Relaxed surfaces of Ti19WLi9Na2B48 (P6mm)

Miller indices refer to the conventional cell with roughly a = 6.0 Å, c = 25.2 Å. A slab's termination, or an adsorbate's site, needn't be the most stable one. Unless it was free, the lattice is the bulk crystal's, which may come from another functional.

A (0001) slab (48 B, 9 Li, 2 Na, 19 Ti and 1 W atoms), relaxed in r2SCAN with the first 56 atoms held:
79
Lattice="6.0461 0 0 -3.023 5.2361 0 0 0 37.0014" pbc="T T F"
B 1.512 0.873 12.018
B 4.535 0.873 12.018
B 0 1.745 12.018
B 3.023 1.745 12.014
B 0 3.491 12.014
B 3.023 3.491 12.018
B -1.512 4.363 12.018
B 1.512 4.363 12.018
Ti 0 0 13.596
Ti 3.023 0 13.597
Ti -1.512 2.618 13.597
Ti 1.512 2.618 13.597
B 1.511 0.873 15.21
B 4.535 0.873 15.21
B 0 1.745 15.21
B 3.023 1.745 15.209
B 0 3.491 15.209
B 3.023 3.491 15.21
B -1.512 4.363 15.21
B 1.512 4.363 15.21
Ti 0 0 16.82
Ti 3.023 0 16.82
Ti -1.512 2.618 16.82
Ti 1.512 2.618 16.82
B 1.511 0.873 18.432
B 4.535 0.873 18.432
B 0 1.745 18.432
B 3.023 1.745 18.432
B 0 3.491 18.432
B 3.023 3.491 18.432
B -1.512 4.363 18.432
B 1.512 4.363 18.432
Ti 0 0 20.041
Ti 3.023 0 20.045
Ti -1.512 2.618 20.045
Ti 1.512 2.618 20.045
B 1.511 0.873 21.654
B 4.535 0.873 21.654
B 0 1.745 21.654
B 3.023 1.745 21.655
B 0 3.491 21.655
B 3.023 3.491 21.654
B -1.512 4.363 21.654
B 1.512 4.363 21.654
Ti 0 0 23.277
Ti 3.023 0 23.271
Ti -1.512 2.618 23.271
Ti 1.512 2.618 23.271
B 1.516 0.875 24.863
B 4.53 0.875 24.863
B 3.023 1.745 24.888
B 0 1.75 24.863
B 0 3.491 24.888
B 3.023 3.486 24.863
B -1.507 4.361 24.863
B 1.507 4.361 24.863
Na 3.023 1.745 7.398
Na 0 3.491 7.398
Li 0 0 7.574
Li 3.023 0 10.538
Li -1.512 2.618 10.538
Li 1.512 2.618 10.538
Li 0 0 10.569
W 0 0 26.472
Ti 3.023 0 26.487
Ti -1.512 2.618 26.487
Ti 1.512 2.618 26.487
B 1.509 0.871 28.088
B 4.537 0.871 28.088
B 0 1.743 28.088
B 3.023 1.745 28.051
B 0 3.491 28.051
B 3.023 3.493 28.088
B -1.514 4.365 28.088
B 1.514 4.365 28.088
Li 0 0 29.518
Li 3.023 0 29.506
Li -1.512 2.618 29.506
Li 1.512 2.618 29.506

A (10-13) slab (144 B, 27 Li, 6 Na, 57 Ti and 3 W atoms), relaxed in r2SCAN with the first 108 atoms held:
237
Lattice="6.0461 0 0 3.023 29.7554 0 0 0 29.3137" pbc="T T F"
B 3.023 21.015 11.746
B 6.046 21.015 11.746
Li 3.023 7.969 11.857
Ti 4.535 22.846 11.857
Ti 7.558 22.846 11.857
B 3.023 24.673 11.965
B 6.046 24.674 11.965
B 4.535 16.897 12.269
B 7.558 16.897 12.269
B 3.023 2.195 12.378
B 6.046 2.223 12.4
Li 1.512 3.952 12.443
Li 4.535 3.952 12.443
Ti 3.023 18.725 12.378
Ti 6.046 18.725 12.378
B 4.535 20.554 12.487
B 7.558 20.554 12.487
B 3.023 12.803 12.807
B 6.046 12.801 12.805
Ti 1.512 14.606 12.9
Ti 4.535 14.606 12.9
B 4.539 27.858 12.92
B 7.554 27.858 12.92
B 3.023 16.435 13.01
B 6.046 16.436 13.01
W 3.023 29.678 13.021
Ti 6.046 29.694 13.031
B 1.508 1.763 13.139
B 4.538 1.763 13.139
Na 6.046 7.049 13.34
B 3.023 23.752 13.448
B 6.046 23.752 13.447
Li 3.023 10.633 13.513
Li 6.046 10.629 13.51
B 1.512 12.343 13.548
B 4.535 12.343 13.548
Ti 4.535 25.586 13.56
Ti 7.558 25.586 13.56
B 3.023 27.396 13.663
B 6.046 27.419 13.672
B 4.535 19.633 13.97
B 7.558 19.633 13.97
Ti 3.023 21.464 14.08
Ti 6.046 21.461 14.078
B 4.535 23.291 14.188
B 7.557 23.291 14.188
B 3.023 15.514 14.492
B 6.046 15.514 14.492
B 1.508 0.843 14.618
B 4.538 0.843 14.618
Ti 4.535 17.343 14.601
Ti 7.558 17.343 14.601
Li 3.023 2.57 14.666
Li 6.046 2.581 14.673
B 3.023 19.172 14.711
B 6.046 19.172 14.711
Na 3.023 6.128 14.823
B 1.512 11.421 15.03
B 4.535 11.421 15.03
Ti 3.023 13.223 15.123
Ti 6.046 13.224 15.123
B 6.046 26.48 15.137
B 4.535 15.054 15.233
B 7.558 15.054 15.233
B 3.023 26.498 15.154
B 3.023 0.352 15.343
Ti 4.535 28.312 15.254
Ti 7.558 28.312 15.254
B 6.046 0.384 15.358
Li 1.512 9.247 15.734
Li 4.535 9.247 15.734
B 4.535 22.37 15.671
B 7.557 22.37 15.671
B 3.023 10.961 15.772
B 6.046 10.958 15.77
Ti 3.023 24.204 15.783
Ti 6.046 24.209 15.787
B 4.53 26.018 15.881
B 7.562 26.018 15.881
B 3.023 18.251 16.193
B 6.046 18.251 16.193
Li 6.046 5.205 16.304
Ti 4.535 20.082 16.304
Ti 7.558 20.082 16.304
B 3.023 21.91 16.412
B 6.046 21.909 16.412
B 1.512 14.132 16.716
B 4.535 14.132 16.716
Ti 3.023 15.961 16.825
Ti 6.046 15.961 16.825
B 3.023 29.186 16.825
B 6.046 29.214 16.846
Li 1.512 1.188 16.89
Li 4.535 1.188 16.89
B 4.535 17.79 16.934
B 7.558 17.79 16.934
B 3.023 10.036 17.252
B 6.046 10.039 17.254
Ti 1.512 11.842 17.347
Ti 4.535 11.842 17.347
B 4.53 25.094 17.367
B 7.562 25.094 17.367
B 3.023 13.672 17.457
B 6.046 13.671 17.457
Ti 3.023 26.93 17.478
W 6.046 26.914 17.468
B 4.538 28.754 17.586
B 7.554 28.754 17.586
Li 6.046 9.321 7.126
Li 1.518 6.466 7.789
Li 4.528 6.466 7.789
B 3.023 4.791 8.036
B 6.046 4.842 8.105
B 1.531 0.917 8.523
B 4.515 0.917 8.523
B 1.515 4.368 8.467
B 4.532 4.368 8.467
B 6.046 15.235 8.549
B 3.023 15.256 8.546
Ti 6.046 2.59 8.626
W 3.023 2.587 8.746
Na 3.023 9.567 8.822
B 6.046 0.361 9.048
B 4.533 15.026 8.965
B 7.559 15.026 8.965
B 3.023 0.319 9.055
Li 6.046 13.1 9.109
Li 3.023 13.151 9.11
B 3.023 26.577 9.074
B 6.046 26.591 9.074
Ti 4.537 28.285 9.156
Ti 7.555 28.285 9.156
B 4.535 22.502 9.591
B 7.558 22.502 9.591
B 4.535 26.032 9.62
B 7.557 26.032 9.62
Ti 3.023 24.191 9.669
Ti 6.046 24.191 9.67
B 1.492 3.545 10.146
B 4.554 3.545 10.146
B 3.023 18.388 10.117
B 6.046 18.39 10.118
Li 3.023 5.304 10.196
Ti 4.535 20.087 10.201
Ti 7.557 20.087 10.201
B 3.023 21.934 10.154
B 6.046 21.932 10.15
Li 6.046 5.335 10.27
Na 6.046 8.811 10.341
B 1.511 14.144 10.56
B 4.535 14.144 10.56
B 3.023 29.208 10.642
Ti 3.023 16.016 10.706
Ti 6.046 16.017 10.705
B 4.535 17.848 10.712
B 7.558 17.848 10.712
B 6.046 29.213 10.677
Ti 1.518 1.264 10.842
Ti 4.528 1.264 10.842
B 3.023 3.109 10.895
B 6.046 3.093 10.886
B 4.535 25.123 11.196
B 7.558 25.123 11.196
Li 1.521 11.977 11.312
Li 4.525 11.977 11.312
B 3.023 13.716 11.317
B 6.046 13.713 11.314
Ti 3.023 26.964 11.368
Ti 6.046 26.957 11.369
B 4.536 28.76 11.415
B 7.556 28.76 11.415
Na 3.023 4.42 17.88
B 3.023 20.998 17.912
B 6.046 20.998 17.911
Li 3.023 7.878 18.044
Li 6.046 7.869 18.047
B 1.511 9.585 18.006
B 4.535 9.585 18.006
Ti 4.536 22.82 17.977
Ti 7.557 22.82 17.977
B 3.023 24.643 18.145
B 6.046 24.624 18.132
B 4.535 16.888 18.434
B 7.558 16.888 18.434
Ti 3.023 18.709 18.497
Ti 6.046 18.708 18.498
B 4.535 20.537 18.666
B 7.558 20.537 18.666
B 3.023 12.786 18.955
B 6.046 12.786 18.955
Ti 1.512 14.606 19.016
Ti 4.534 14.606 19.016
B 4.541 27.779 19.113
B 7.551 27.779 19.113
Li 3.023 29.439 19.108
Li 6.046 29.463 19.129
B 3.023 16.43 19.189
B 6.046 16.43 19.189
Na 6.046 3.498 19.388
B 1.511 8.719 19.549
B 4.535 8.719 19.549
Ti 3.023 10.52 19.544
Ti 6.046 10.521 19.544
B 1.512 12.348 19.711
B 4.534 12.348 19.711
B 3.023 23.719 19.727
B 6.046 23.716 19.719
Ti 4.54 25.548 19.662
Ti 7.552 25.548 19.662
B 3.023 27.18 19.697
B 6.046 27.237 19.732
B 4.534 19.615 20.235
B 7.558 19.615 20.235
Ti 3.023 21.462 20.19
Ti 6.046 21.463 20.187
B 3.023 8.345 20.324
B 6.046 8.351 20.327
B 4.533 23.16 20.269
B 7.559 23.16 20.269
Li 1.506 6.624 20.386
Li 4.54 6.624 20.386
Ti 4.535 17.361 20.711
Ti 7.557 17.361 20.711
B 3.023 15.517 20.759
B 6.046 15.517 20.759
B 3.023 19.05 20.785
B 6.046 19.051 20.785
Ti 3.023 13.276 21.24
Ti 6.046 13.276 21.24
B 1.512 11.441 21.261
B 4.534 11.441 21.261
B 4.534 14.955 21.313
B 7.558 14.955 21.313
Ti 1.511 9.264 21.748
Ti 4.535 9.264 21.748
B 3.023 10.902 21.833
B 6.046 10.905 21.833

A (0001) slab (48 B, 9 Li, 2 Na, 19 Ti and 1 W atoms), relaxed in r2SCAN with the first 56 atoms held:
79
Lattice="6.0461 0 0 -3.023 5.2361 0 0 0 36.9616" pbc="T T F"
B 1.511 0.873 12.078
B 4.535 0.873 12.078
B 0 1.745 12.078
B 3.023 1.745 12.077
B 0 3.491 12.077
B 3.023 3.491 12.078
B -1.512 4.363 12.078
B 1.512 4.363 12.078
Ti 0 0 13.688
Ti 3.023 0 13.688
Ti -1.512 2.618 13.688
Ti 1.512 2.618 13.688
B 1.511 0.873 15.3
B 4.535 0.873 15.3
B 0 1.745 15.3
B 3.023 1.745 15.3
B 0 3.491 15.3
B 3.023 3.491 15.3
B -1.512 4.363 15.3
B 1.512 4.363 15.3
Ti 0 0 16.909
Ti 3.023 0 16.913
Ti -1.512 2.618 16.913
Ti 1.512 2.618 16.913
B 1.511 0.873 18.522
B 4.535 0.873 18.522
B 0 1.745 18.522
B 3.023 1.745 18.523
B 0 3.491 18.523
B 3.023 3.491 18.522
B -1.512 4.363 18.522
B 1.512 4.363 18.522
Ti 0 0 20.146
Ti 3.023 0 20.14
Ti -1.512 2.618 20.14
Ti 1.512 2.618 20.14
B 1.516 0.875 21.731
B 4.53 0.875 21.731
B 0 1.75 21.731
B 3.023 3.486 21.731
B -1.507 4.361 21.731
B 1.507 4.361 21.731
B 3.023 1.745 21.756
B 0 3.491 21.756
W 0 0 23.331
Ti 3.023 0 23.349
Ti -1.512 2.618 23.349
Ti 1.512 2.618 23.349
B 3.023 1.745 24.921
B 0 3.491 24.921
B 1.508 0.871 24.956
B 4.538 0.871 24.956
B 0 1.742 24.956
B 3.023 3.494 24.956
B -1.515 4.365 24.956
B 1.515 4.365 24.956
Li 0 0 7.468
Li 3.023 0 7.468
Li -1.512 2.618 7.468
Li 1.512 2.618 7.468
B 1.511 0.873 8.883
B 4.535 0.873 8.883
B 0 1.745 8.883
B 3.023 1.745 8.883
B 0 3.491 8.883
B 3.023 3.491 8.883
B -1.512 4.363 8.883
B 1.512 4.363 8.883
Ti 0 0 10.464
Ti 3.023 0 10.464
Ti -1.512 2.618 10.464
Ti 1.512 2.618 10.464
Li 0 0 26.428
Li 3.023 0 26.444
Li -1.512 2.618 26.444
Li 1.512 2.618 26.444
Li 0 0 29.371
Na 3.023 1.745 29.507
Na 0 3.491 29.507

A (11-20) slab (192 B, 36 Li, 8 Na, 76 Ti and 4 W atoms), relaxed in r2SCAN with the first 158 atoms held:
316
Lattice="10.4721 0 0 0 25.2712 0 0 0 25.4047" pbc="T T F"
Ti 2.618 0.001 10.437
Ti 7.854 0.001 10.437
B 0.873 1.61 10.437
B 4.363 1.61 10.437
B 6.109 1.61 10.437
B 9.6 1.61 10.437
Ti 2.618 3.228 10.437
Ti 7.854 3.228 10.437
B 0.875 4.819 10.433
B 4.361 4.819 10.441
B 6.111 4.819 10.441
B 9.597 4.819 10.433
Ti 2.618 6.437 10.437
Ti 7.854 6.437 10.437
B 0.871 8.044 10.44
B 4.365 8.044 10.434
B 6.107 8.044 10.434
B 9.601 8.044 10.44
Li 2.618 9.535 10.437
Li 7.854 9.535 10.437
Li 2.618 15.769 10.437
Li 7.854 15.769 10.437
B 0.873 17.245 10.437
B 4.363 17.245 10.437
B 6.109 17.245 10.437
B 9.599 17.245 10.437
Ti 2.618 18.825 10.437
Ti 7.854 18.825 10.437
B 0.873 20.437 10.437
B 4.363 20.437 10.437
B 6.109 20.437 10.437
B 9.599 20.437 10.437
Ti 2.618 22.047 10.437
Ti 7.854 22.047 10.437
B 0.873 23.659 10.437
B 4.363 23.659 10.437
B 6.109 23.659 10.437
B 9.599 23.659 10.437
Ti 5.236 0.001 11.949
B 1.745 1.61 11.949
B 3.491 1.611 11.949
B 6.981 1.611 11.949
B 8.727 1.61 11.949
Ti 0 3.234 11.949
Ti 5.236 3.228 11.949
B 1.75 4.819 11.949
B 3.491 4.844 11.949
B 6.981 4.844 11.949
B 8.722 4.819 11.949
W 0 6.419 11.949
Ti 5.236 6.437 11.949
B 1.742 8.044 11.949
B 3.491 8.009 11.949
B 6.981 8.009 11.949
B 8.73 8.044 11.949
Li 0 9.548 11.949
Li 5.236 9.535 11.949
Li 0 12.637 11.949
Na 3.491 12.64 11.949
Na 6.981 12.64 11.949
Li 0 15.774 11.949
Li 5.236 15.769 11.949
B 1.745 17.245 11.949
B 3.491 17.242 11.949
B 6.981 17.242 11.949
B 8.727 17.245 11.949
Ti 0 18.824 11.949
Ti 5.236 18.825 11.949
B 1.745 20.437 11.949
B 3.491 20.437 11.949
B 6.981 20.437 11.949
B 8.727 20.437 11.949
Ti 0 22.047 11.949
Ti 5.236 22.047 11.949
B 1.745 23.659 11.949
B 3.491 23.659 11.949
B 6.981 23.659 11.949
B 8.727 23.659 11.949
Ti 0 25.269 11.949
Ti 2.618 0.001 13.46
Ti 7.854 0.001 13.46
B 0.873 1.61 13.46
B 4.363 1.61 13.46
B 6.109 1.61 13.46
B 9.6 1.61 13.46
Ti 2.618 3.228 13.46
Ti 7.854 3.228 13.46
B 0.875 4.819 13.464
B 4.361 4.819 13.456
B 6.111 4.819 13.456
B 9.597 4.819 13.464
Ti 2.618 6.437 13.46
Ti 7.854 6.437 13.46
B 0.871 8.044 13.457
B 4.365 8.044 13.463
B 6.107 8.044 13.463
B 9.601 8.044 13.457
Li 2.618 9.535 13.46
Li 7.854 9.535 13.46
Li 2.618 15.769 13.46
Li 7.854 15.769 13.46
B 0.873 17.245 13.46
B 4.363 17.245 13.46
B 6.109 17.245 13.46
B 9.599 17.245 13.46
Ti 2.618 18.825 13.46
Ti 7.854 18.825 13.46
B 0.873 20.437 13.46
B 4.363 20.437 13.46
B 6.109 20.437 13.46
B 9.599 20.437 13.46
Ti 2.618 22.047 13.46
Ti 7.854 22.047 13.46
B 0.873 23.659 13.46
B 4.363 23.659 13.46
B 6.109 23.659 13.46
B 9.599 23.659 13.46
Ti 0 0.001 14.972
B 1.745 1.611 14.972
B 3.491 1.61 14.972
B 6.981 1.61 14.972
B 8.727 1.611 14.972
Ti 0 3.228 14.972
Ti 5.236 3.234 14.972
B 1.745 4.844 14.972
B 3.486 4.819 14.972
B 6.986 4.819 14.972
B 8.727 4.844 14.972
Ti 0 6.437 14.972
W 5.236 6.419 14.972
B 1.745 8.009 14.972
B 3.494 8.044 14.972
B 6.978 8.044 14.972
B 8.727 8.009 14.972
Li 0 9.535 14.972
Li 5.236 9.548 14.972
Na 1.745 12.64 14.972
Li 5.236 12.637 14.972
Na 8.727 12.64 14.972
Li 0 15.769 14.972
Li 5.236 15.774 14.972
B 1.745 17.242 14.972
B 3.491 17.245 14.972
B 6.981 17.245 14.972
B 8.727 17.242 14.972
Ti 0 18.825 14.972
Ti 5.236 18.824 14.972
B 1.745 20.437 14.972
B 3.491 20.437 14.972
B 6.981 20.437 14.972
B 8.727 20.437 14.972
Ti 0 22.047 14.972
Ti 5.236 22.047 14.972
B 1.745 23.659 14.972
B 3.491 23.659 14.972
B 6.981 23.659 14.972
B 8.727 23.659 14.972
Ti 5.236 25.269 14.972
Li 2.64 9.271 7.196
Li 7.832 9.271 7.196
Li 2.632 15.977 7.201
Li 7.84 15.977 7.201
Ti 2.617 0.005 7.407
Ti 7.855 0.005 7.407
B 0.842 1.62 7.439
B 4.397 1.622 7.44
B 6.075 1.622 7.44
B 9.63 1.62 7.439
Ti 2.623 3.208 7.406
Ti 7.849 3.208 7.406
B 0.849 4.828 7.427
B 4.384 4.821 7.423
B 6.088 4.821 7.423
B 9.623 4.828 7.427
Ti 2.635 6.324 7.411
Ti 7.837 6.324 7.411
Ti 2.618 18.947 7.407
Ti 7.854 18.947 7.407
B 0.847 20.453 7.438
B 4.389 20.454 7.437
B 6.083 20.454 7.437
B 9.625 20.453 7.438
Ti 2.617 22.07 7.397
Ti 7.855 22.07 7.397
B 0.84 23.663 7.439
B 4.396 23.662 7.439
B 6.076 23.662 7.439
B 9.632 23.663 7.439
B 0.782 8.015 7.51
B 4.448 7.993 7.486
B 6.024 7.993 7.486
B 9.69 8.015 7.51
B 0.781 17.251 7.504
B 4.455 17.267 7.503
B 6.017 17.267 7.503
B 9.691 17.251 7.504
Ti 0 0.003 8.9
Ti 5.236 0.001 8.904
B 1.748 1.609 8.902
B 3.489 1.603 8.902
B 6.983 1.603 8.902
B 8.724 1.609 8.902
Ti 0 3.223 8.896
Ti 5.236 3.227 8.909
B 1.746 4.825 8.907
B 3.486 4.798 8.913
B 6.986 4.798 8.913
B 8.726 4.825 8.907
W 5.236 6.377 8.94
B 1.759 7.996 8.88
B 3.49 8.009 8.885
B 6.982 8.009 8.885
B 8.713 7.996 8.88
Li 5.236 9.508 8.948
B 1.758 17.259 8.88
B 3.48 17.266 8.881
B 6.993 17.266 8.881
B 8.714 17.259 8.88
B 1.748 20.457 8.911
B 3.488 20.459 8.911
B 6.984 20.459 8.911
B 8.724 20.457 8.911
Ti 0 22.057 8.901
Ti 5.236 22.058 8.902
B 1.748 23.669 8.9
B 3.488 23.669 8.9
B 6.984 23.669 8.9
B 8.724 23.669 8.9
Ti 0 6.398 8.953
Li 0 9.517 8.975
Na 1.807 12.652 8.959
Na 8.665 12.652 8.959
Li 0 15.763 8.982
Li 5.236 15.774 8.974
Ti 0 18.868 8.951
Ti 5.236 18.871 8.955
Li 5.236 12.665 9.166
Ti 2.625 6.392 16.448
Ti 7.847 6.392 16.448
Li 2.622 15.745 16.44
Li 7.85 15.745 16.44
Ti 2.617 0.005 16.512
Ti 7.855 0.005 16.512
B 0.868 1.606 16.509
B 4.365 1.603 16.505
B 6.107 1.603 16.505
B 9.604 1.606 16.509
Ti 2.615 3.224 16.51
Ti 7.857 3.224 16.51
B 0.876 4.798 16.489
B 4.364 4.787 16.508
B 6.108 4.787 16.508
B 9.596 4.798 16.489
B 0.875 7.979 16.504
B 4.366 8.017 16.533
B 6.106 8.017 16.533
B 9.597 7.979 16.504
Li 2.579 9.497 16.518
Li 7.893 9.497 16.518
B 0.861 17.26 16.526
B 4.375 17.264 16.526
B 6.097 17.264 16.526
B 9.612 17.26 16.526
Ti 2.618 18.868 16.459
Ti 7.854 18.868 16.459
B 0.87 20.456 16.498
B 4.366 20.457 16.498
B 6.106 20.457 16.498
B 9.603 20.456 16.498
Ti 2.618 22.058 16.509
Ti 7.854 22.058 16.509
B 0.869 23.668 16.508
B 4.366 23.668 16.509
B 6.106 23.668 16.509
B 9.603 23.668 16.508
Li 0 12.273 17.565
W 0 6.365 17.885
B 3.377 7.957 17.905
B 7.095 7.957 17.905
B 1.837 17.247 17.898
B 3.399 17.245 17.902
B 7.073 17.245 17.902
B 8.635 17.247 17.898
Ti 0 0.004 18.002
Ti 5.236 0.001 18.007
B 1.777 1.637 17.972
B 3.464 1.62 17.972
B 7.009 1.62 17.972
B 8.695 1.637 17.972
Ti 0 3.225 17.993
Ti 5.236 3.19 18.004
B 3.475 4.827 17.969
B 6.998 4.827 17.969
B 1.767 4.898 18.015
B 8.705 4.898 18.015
Ti 5.236 6.314 18.004
B 1.781 7.786 18.041
B 8.691 7.786 18.041
Ti 0 18.938 18
Ti 5.236 18.942 18.001
B 1.77 20.451 17.971
B 3.465 20.451 17.972
B 7.007 20.451 17.972
B 8.702 20.451 17.971
Ti 0 22.067 18.012
Ti 5.236 22.07 18.012
B 1.776 23.663 17.968
B 3.458 23.663 17.972
B 7.014 23.663 17.972
B 8.696 23.663 17.968
Na 3.393 12.672 18.066
Na 7.079 12.672 18.066
Li 0 15.897 18.142
Li 5.236 15.937 18.147
Li 5.236 9.28 18.194
Li 0 9.114 18.387
